Relaxed structures: amorphous Sn55Al36Ge9 oxide

A learned potential made each cell by melting and quenching, and DFT then relaxed it at 0 K.

A cell of the glass, with its volume free (Al12Ge3O62Sn19), relaxed in r2SCAN+rVV10:
96
Lattice="10.537 0 0 0 10.537 0 0 0 10.537" pbc="T T T"
Sn 4.42 3 0.1
O 0.453 4.593 0.348
O 5.481 4.71 0.33
O 1.889 10.458 0.33
Sn 7.254 0.822 0.517
Al 4.783 6.5 0.455
O 0.087 1.826 0.588
O 6.475 7.1 0.62
O 4.02 1.128 0.697
O 4.368 8.361 0.934
O 10.237 9.636 1.028
Al 9.37 8.112 1.087
Sn 7.336 4.046 1.226
O 6.08 2.35 1.548
Al 6.177 8.475 1.738
O 3.36 3.342 1.834
O 6.077 10.277 1.787
Al 10.415 5.007 1.939
O 3.809 6.174 1.918
O 1.831 8.078 1.856
O 10.007 6.722 1.987
O 7.961 8.602 2.056
O 8.52 0.857 2.214
Al 9.88 1.978 2.18
O 9.286 3.667 2.228
Sn 1.329 10.003 2.224
Sn 4.669 0.952 2.612
Al 3.529 8.032 2.608
Ge 3.029 4.789 2.701
O 6.909 5.027 2.883
O 1.335 5.242 2.863
O 3.293 9.98 2.88
O 0.599 1.184 3.224
Al 0.825 7.325 3.178
O 5.299 8.153 3.28
O 0.015 9.015 3.541
Sn 8.62 9.747 3.586
O 2.579 7.374 3.985
O 4.061 1.861 4.185
O 7.611 2.584 4.282
Ge 7.202 4.274 4.43
O 3.264 4.62 4.471
O 6.758 10.383 4.468
O 0.237 6.66 4.748
O 7.971 8.106 4.875
Al 0.363 1.114 5.032
O 9.297 0.319 5.148
Sn 5.977 8.603 5.144
O 8.599 5.039 5.24
O 10.435 2.7 5.428
O 5.842 4.428 5.48
Sn 2.178 6.174 5.454
Sn 4.352 3.191 5.589
Sn 7.616 1.312 5.793
Sn 9.184 6.909 5.903
O 5.255 7.007 5.968
O 1.56 0.492 6.155
O 5.675 1.786 6.424
O 1.018 4.902 6.454
Sn 9.726 3.935 6.699
O 2.259 7.805 6.661
O 4.927 9.435 6.755
O 2.896 2.867 7.016
O 3.53 5.544 7.035
O 10.065 8.226 7.073
O 8.222 2.679 7.304
O 7.499 10.535 7.351
Sn 4.139 7.593 7.513
Ge 2.149 1.28 7.569
O 9.164 5.71 7.618
Sn 5.508 0.45 7.919
O 7.335 7.88 7.974
Sn 2.148 4.664 8.097
Al 1.243 8.223 8.083
O 6.675 4.762 8.258
Sn 8.808 9.192 8.384
O 3.522 0.605 8.452
O 0.172 3.891 8.592
Al 7.119 3.172 8.653
O 1.247 6.488 8.838
O 0.301 9.554 8.833
O 0.982 1.536 8.862
O 2.933 8.581 8.889
O 5.602 2.29 9.056
Sn 6.934 6.405 9.231
O 4.858 6.721 9.2
Sn 10.038 5.761 9.489
O 2.641 3.562 9.715
O 5.757 10.136 9.72
O 8.689 0.075 9.836
O 9.203 7.62 9.922
Al 0.851 2.982 10.031
Al 0.205 0.202 10.16
Sn 3.68 9.877 10.23
O 7.86 2.685 10.269
O 8.292 5.289 10.436

A cell of the glass, with its volume free (Al12Ge3O62Sn19), relaxed in r2SCAN+rVV10:
96
Lattice="10.5269 0 0 0 10.5269 0 0 0 10.5269" pbc="T T T"
O 2.544 2.888 0.099
O 1.953 6.02 0.11
Sn 5.578 9.529 0.327
O 9.701 0.655 0.49
O 0.38 8.464 0.542
Sn 0.872 1.863 0.752
O 7.818 9.346 0.844
O 4.798 1.227 0.953
Al 6.194 2.404 0.966
Ge 0.671 6.816 1.131
O 5.446 3.897 1.234
O 4.283 6.583 1.226
O 3.666 9.596 1.164
O 8.293 4.563 1.783
Sn 8.587 0.113 2.131
O 7.425 1.768 2.144
O 5.732 8.786 2.254
Al 3.77 0.499 2.42
O 2.138 1.32 2.423
O 10.29 2.47 2.39
Sn 5.213 5.25 2.523
O 10.361 6.145 2.466
Sn 3.748 8.098 2.53
O 1.853 7.478 2.686
O 6.87 6.35 2.915
Al 8.704 6.055 3.011
O 10.165 10.208 3.242
Sn 8.401 3.196 3.261
Al 6.909 8.115 3.406
O 3.82 3.893 3.586
O 5.038 1.116 3.742
O 8.644 7.752 3.68
O 3.413 9.77 3.666
O 4.273 6.508 3.765
Sn 0.727 1.454 3.923
O 7.592 9.932 3.943
O 6.473 3.685 4.029
O 9.068 4.785 4.267
Ge 5.01 2.753 4.383
Al 1.448 7.232 4.435
O 9.214 1.825 4.504
Al 9.417 9.129 4.503
O 5.862 8.284 4.862
O 1.445 5.563 4.99
O 1.16 3.135 5.064
Al 2.701 4.147 5.055
O 1.373 0.257 5.334
O 2.83 7.974 5.347
O 0.269 8.26 5.257
Al 2.813 9.796 5.333
Sn 6.061 10.224 5.424
Sn 4.586 6.925 5.7
O 4.004 2.75 5.822
Sn 10.385 4.658 5.9
O 3.763 5.193 6.147
O 9.394 10.084 6.07
O 6.72 1.453 6.197
O 4.242 10.253 6.307
Sn 8.749 1.444 6.368
O 9.007 6.067 6.58
O 8.861 3.484 6.656
O 6.385 6.237 6.775
Al 0.374 9.328 6.828
Al 7.625 4.886 7.099
O 6.829 9.546 7.174
O 2.117 9.712 7.405
O 6.295 3.714 7.454
O 4.591 7.877 7.453
Sn 4.261 3.877 7.626
O 2.391 3.244 7.838
O 0.48 5.075 7.915
Ge 3.755 9.351 7.942
Sn 6.589 7.798 8.044
O 0.559 7.901 8.003
O 8.515 1.35 8.314
Sn 6.585 1.924 8.451
Sn 9.719 6.586 8.451
O 10.397 10.207 8.502
O 8.041 5.302 8.825
O 8.389 8.149 8.872
O 4.728 2.384 8.987
O 3.774 5.273 9.042
O 4.35 10.429 9.175
Sn 1.769 4.354 9.36
O 3.021 8.204 9.376
Sn 1.321 9.226 9.522
Sn 8.684 10.125 9.533
O 6.748 0.283 9.732
O 5.605 7.775 9.819
Al 3.567 1.434 9.987
O 1.962 0.531 10.149
Al 3.754 6.706 10.06
O 7.317 2.865 10.165
O 0.009 3.369 10.153
Sn 8.765 4.303 10.406
O 9.888 6.065 10.421

A cell of the glass, with its volume free (Al14Ge3O67Sn20), relaxed in r2SCAN+rVV10:
104
Lattice="10.804 0 0 0 10.804 0 0 0 10.804" pbc="T T T"
O 4.642 2.315 0.173
Al 9.779 9.184 0.317
O 10.174 1.741 0.366
O 0.282 4.828 0.868
O 4.432 7.174 0.908
O 4.275 10.391 1.006
O 0.545 9.494 1.15
Ge 2.287 10.087 1.126
O 7.222 1.995 1.18
Sn 3 2.902 1.239
O 6.562 8.646 1.163
Al 9.99 6.236 1.304
O 8.806 10.413 1.29
Ge 8.8 1.314 1.353
O 2.044 0.947 1.665
O 5.751 4.175 1.685
O 9.318 8.002 1.703
O 3.036 4.918 1.777
O 0.799 6.774 2.051
Sn 4.864 9.026 2.343
O 1.313 3.18 2.436
Ge 1.312 5.027 2.417
Sn 4.842 5.869 2.385
O 2.642 8.95 2.395
Al 7.693 8.191 2.525
O 9.393 5.429 2.72
O 6.884 6.539 2.765
O 9.514 1.956 2.938
O 4.055 2.424 2.88
Sn 0.352 8.497 2.937
Sn 0.651 1.413 3.023
Al 5.723 3.057 3.273
Al 7.921 5.279 3.52
O 6.629 9.325 3.49
O 4.385 7.474 3.647
O 7.406 3.566 3.663
O 10.8 10.388 3.671
O 4.939 4.696 4.062
O 1.547 5.118 4.144
O 4.181 10.198 4.058
Al 3.908 1.197 4.163
O 5.737 1.429 4.233
O 9.404 8.253 4.185
O 2.053 1.208 4.391
Al 8.539 2.43 4.413
O 1.383 7.998 4.596
O 8.159 0.749 4.843
Sn 3.3 8.631 5.08
O 7.933 5.86 5.232
Sn 6.375 10.44 5.186
Al 1.352 6.361 5.282
Sn 9.552 10.171 5.288
O 9.467 3.375 5.492
Sn 4.51 5.399 5.86
O 3.838 1.44 5.961
O 2.995 6.682 5.969
Sn 9.054 7.346 6.007
O 7.835 9.224 6.013
O 6.276 3.575 6.139
O 10.596 0.874 6.159
O 10.708 6.029 6.238
O 5.034 8.89 6.17
Sn 1.893 1.074 6.398
O 2.227 9.748 6.467
Al 7.2 4.961 6.576
O 10.242 8.905 6.771
O 1.405 3.017 6.936
O 6.312 0.684 7.011
O 5.901 6.11 7.042
O 3.822 4.051 7.083
Sn 10.388 4.072 7.052
Sn 5.131 2.376 7.19
O 8.515 4.799 7.707
Al 10.293 1.008 7.93
Al 4.762 8.768 7.899
O 8.523 7.399 7.963
O 8.846 0.058 8.244
O 1.167 0.551 8.246
O 4.026 10.269 8.345
Al 9.343 8.992 8.393
Al 7.251 0.813 8.509
O 9.911 2.594 8.486
Sn 1.901 9.446 8.521
O 3.699 2.017 8.577
Sn 2.476 3.731 8.618
O 3.324 7.805 8.566
O 0.594 4.706 8.759
O 6.588 2.458 8.891
O 5.814 8.146 9.213
Sn 8.247 5.895 9.366
O 0.062 9.063 9.367
O 3.581 4.933 9.75
Sn 4.569 6.584 9.8
O 6.334 10.779 9.786
O 6.33 5.434 9.931
O 8.441 8.989 9.947
Sn 4.323 0.582 9.966
O 2.443 10.376 10.223
Sn 10.552 3.488 10.296
Al 6.78 9.165 10.342
O 1.8 2.886 10.363
O 9.619 6.654 10.448
O 8.521 4.125 10.47
Sn 6.535 3.428 10.737

A cell of the glass, with its volume free (Al12Ge4O64Sn19), relaxed in r2SCAN+rVV10:
99
Lattice="10.4978 0 0 0 10.4978 0 0 0 10.4978" pbc="T T T"
O 8.18 5.588 0.146
O 5.452 1.545 0.234
O 1.791 0.808 0.326
Ge 3.583 1.12 0.503
O 8.723 3.072 0.524
Sn 4.609 8.121 0.46
O 3.083 2.931 0.671
O 6.604 8.089 0.819
O 3.394 5.668 0.984
Sn 4.705 4.07 1.122
O 3.999 9.914 1.071
Al 0.355 0.251 1.167
O 0.305 6.667 1.249
Sn 7.485 1.65 1.405
Sn 9.689 4.82 1.481
Al 7.97 9.097 1.498
O 9.143 0.094 1.709
O 1.087 9.332 2.148
O 6.102 2.993 2.178
O 5.787 5.506 2.223
O 6.836 10.312 2.291
O 3.333 1.227 2.404
O 3.881 7.865 2.396
O 0.489 1.538 2.492
Al 0.172 7.855 2.532
Sn 2.059 2.778 2.602
O 0.759 4.351 2.696
O 8.861 8.083 2.738
O 3.61 4.008 3.049
Sn 3.069 9.735 2.963
O 8.317 2.482 3.102
O 8.578 5.186 3.051
Sn 4.274 6.152 3.349
Sn 6.887 4.199 3.738
O 0.152 6.667 3.849
Sn 9.587 1.155 3.887
Al 8.798 6.741 4.047
Al 6.515 10.095 4.011
O 4.805 10.291 4.068
Al 1.038 5.206 4.35
O 2.284 0.833 4.591
O 2.378 8.761 4.626
O 1.85 3.456 4.699
O 2.687 5.909 4.674
O 7.872 0.487 4.84
O 5.156 4.814 4.757
O 7.329 6.023 4.819
Al 3.621 3.893 4.951
O 4.681 7.38 4.971
Al 3.978 0.877 5.143
O 6.905 8.75 5.118
O 10.28 10.081 5.133
O 4.686 2.424 5.243
O 10.014 2.362 5.458
O 7.153 3.284 5.644
Al 3.034 7.471 5.686
O 9.155 7.504 5.662
O 0.386 5.051 6.081
Sn 6.229 7.021 6.139
Sn 8.561 9.384 6.113
Sn 1.61 10.102 6.071
O 3.665 10.455 6.547
Sn 1.188 3.182 6.637
O 1.482 7.565 6.61
Sn 8.518 2.348 6.789
O 3.267 3.75 6.804
Sn 5.523 3.268 6.975
Sn 10.218 6.736 7.173
O 5.509 5.342 7.299
O 1.298 1.292 7.375
O 3.816 7.941 7.371
O 8.42 0.45 7.493
O 5.757 1.389 7.636
O 7.068 7.973 7.679
O 9.641 8.87 7.775
O 10.037 3.183 7.931
O 8.656 5.899 8.148
Al 3.869 9.714 8.085
O 7.415 3.255 8.24
O 1.953 9.504 8.176
Al 2.241 7.66 8.315
O 2.808 5.74 8.633
Ge 4.52 5.493 8.786
O 0.674 6.959 8.939
Al 1.603 0.568 9.039
O 3.475 0.796 9.148
O 5.326 9.546 9.124
Ge 9.007 10.029 9.051
Ge 5.943 0.715 9.24
Sn 8.905 4.191 9.273
O 5.064 4.043 9.597
O 5.428 6.749 9.622
Sn 7.484 7.163 9.551
O 10.391 0.296 9.758
O 7.615 0.555 9.927
O 2.811 7.884 10.064
O 8.704 8.685 10.249
O 0.311 4.478 10.3
Sn 1.703 6.031 10.442

A cell of the glass, with its volume free (Al12Ge3O64Sn20), relaxed in r2SCAN+rVV10:
99
Lattice="10.5698 0 0 0 10.5698 0 0 0 10.5698" pbc="T T T"
Al 9.532 4.552 0.034
O 4.442 0.844 0.124
O 1.533 7.357 0.393
O 5.487 4.846 0.484
Sn 2.43 9.156 0.492
O 4.383 8.622 0.618
O 0.902 10.303 0.64
Al 6.883 3.825 0.711
Al 5.388 7.077 0.737
O 7.134 7.158 0.735
O 6.774 10.374 0.863
O 0.445 4.6 1.063
O 9.184 1.038 1.166
O 3.545 3.377 1.337
O 8.459 4.139 1.421
Ge 1.749 3.503 1.614
Sn 7.9 8.733 1.554
Sn 4.976 10.263 1.844
Sn 0.707 6.485 2.044
Al 4.728 4.517 2.149
O 4.759 6.338 2.32
O 2.973 10.054 2.254
O 6.199 3.307 2.359
O 9.407 7.092 2.52
O 6.054 8.733 2.635
O 1.413 2.22 2.692
O 2.067 5.098 2.743
Al 9.565 0.575 2.769
O 8.498 9.776 3.193
O 1.635 7.674 3.307
O 5.019 0.972 3.397
Sn 8.139 3.673 3.4
O 9.429 2.089 3.717
O 0.392 10.562 3.718
O 4.275 3.992 3.798
O 7.101 5.44 3.817
Al 5.367 2.617 4.039
Sn 5.409 7.384 3.958
Sn 2.049 9.433 4.013
O 9.7 4.759 4.205
Sn 8.655 6.537 4.429
O 4.065 8.936 4.407
Sn 0.791 1.793 4.588
Sn 2.711 4.958 4.66
O 7.019 2.667 4.764
O 7.164 7.872 4.818
Al 8.183 9.42 5.013
O 1.428 3.586 5.094
O 4.082 6.357 5.108
O 2.45 0.584 5.195
Sn 4.645 0.099 5.276
O 9.562 8.099 5.356
O 6.59 10.346 5.49
O 4.692 2.08 5.674
O 1.035 6.091 5.716
O 8.992 0.191 5.884
O 1.51 8.979 6.049
Sn 10.42 4.442 6.168
Sn 7.506 1.405 6.347
Al 0.41 7.661 6.313
O 8.727 5.597 6.451
O 10.544 2.414 6.592
O 3.562 4.295 6.57
Ge 4.379 5.861 6.854
O 5.673 7.12 6.982
O 4.071 9.842 7.017
O 8.056 3.115 7.29
Al 4.357 2.654 7.37
Sn 2.156 10.336 7.408
O 2.741 1.73 7.722
O 3.124 6.849 7.723
O 5.9 1.544 7.786
O 5.585 4.8 7.905
Sn 7.294 5.862 7.891
O 0.821 4.555 8.01
O 0.305 7.631 8.12
O 8.047 7.534 8.35
Sn 4.58 8.331 8.379
O 0.545 0.524 8.478
Sn 1.006 2.568 8.469
O 8.318 0.855 8.91
O 6.13 9.348 8.889
Ge 8.172 2.741 8.985
O 2.754 9.198 9.049
O 4.283 3.177 9.13
Sn 1.508 6.233 9.082
Al 9.444 7.603 9.295
O 7.913 4.588 9.537
Al 4.525 4.938 9.54
Sn 6.261 0.562 9.586
O 9.841 2.964 9.645
O 4.985 6.727 9.596
O 2.82 5.14 9.963
O 10.072 6.108 9.964
Sn 9.915 0.233 10.134
O 6.875 2.436 10.217
O 1.776 2.48 10.399
Al 3.54 2.335 10.451
O 9.215 8.915 10.462
